Relaxed point defects in TiAlRu2 (Fm-3m)

Each is one defect in a periodic cell, named by the atoms that it adds and removes. Nearby atoms may have rearranged, and its site needn't be the most stable one. Unless it was free, the lattice is the bulk crystal's, which may come from another functional.

One Ru vacancy (Al16Ru31Ti16), relaxed in r2SCAN:
63
Lattice="-6.0527 6.0527 -6.0527 6.0527 6.0527 -6.0527 6.0527 -6.0527 -6.0527" pbc="T T T"
Ru 4.556 4.556 -16.641
Ti 6.041 3.016 -15.12
Ti 3.016 6.041 -15.12
Al 6.046 6.046 -15.125
Ru 4.523 1.509 -13.602
Ru 1.509 4.523 -13.602
Ru 4.524 4.524 -13.603
Ti 0.025 0.025 -12.081
Ti 3.002 3.002 -12.081
Al 6.057 3.031 -12.11
Ti 6.041 6.041 -12.096
Al 3.031 6.057 -12.11
Ru 4.523 -1.497 -10.596
Ru 4.548 1.513 -10.592
Ru 7.566 1.513 -10.592
Ru 10.584 1.513 -10.592
Ru -1.497 4.523 -10.596
Ru 1.513 4.548 -10.592
Ru 4.523 4.523 -10.588
Ru 1.513 7.566 -10.592
Ru 1.513 10.584 -10.592
Ti 6.041 -3.014 -9.089
Ti 3.002 0.025 -9.104
Al 6.057 -0.005 -9.074
Ti 0.025 3.002 -9.104
Al 3.033 3.033 -9.072
Ti 6.063 3.038 -9.067
Ti -3.014 6.041 -9.089
Al 6.048 6.048 -9.083
Al -0.005 6.057 -9.074
Ti 3.038 6.063 -9.067
Ru 1.509 -1.497 -7.583
Ru 4.524 -1.498 -7.581
Ru -1.497 1.509 -7.583
Ru 1.513 1.513 -7.557
Ru 4.523 1.517 -7.583
Ru 7.566 1.513 -7.566
Ru -1.498 4.524 -7.581
Ru 1.517 4.523 -7.583
Ru 4.555 4.555 -7.551
Ru 1.513 7.566 -7.566
Ru 4.556 -4.536 -7.549
Ru -4.536 4.556 -7.549
Ti 3.016 -3.014 -6.065
Al 6.046 -3.019 -6.06
Ti 6.041 0.01 -6.065
Ti -3.014 3.016 -6.065
Al 6.048 3.022 -6.058
Al -3.019 6.046 -6.06
Ti 0.01 6.041 -6.065
Al 3.022 6.048 -6.058
Al 3.031 -0.005 -6.048
Al -0.005 3.031 -6.048
Ti 3.038 3.038 -6.043
Ru 1.513 -1.513 -4.54
Ru -1.513 1.513 -4.54
Ru 1.513 1.513 -4.54
Ru 4.54 1.513 -4.54
Ru 1.513 4.54 -4.54
Al 3.022 -3.021 -3.021
Al -3.021 3.022 -3.021
Al 3.031 3.031 -3.031
Ru 1.513 1.513 -1.522
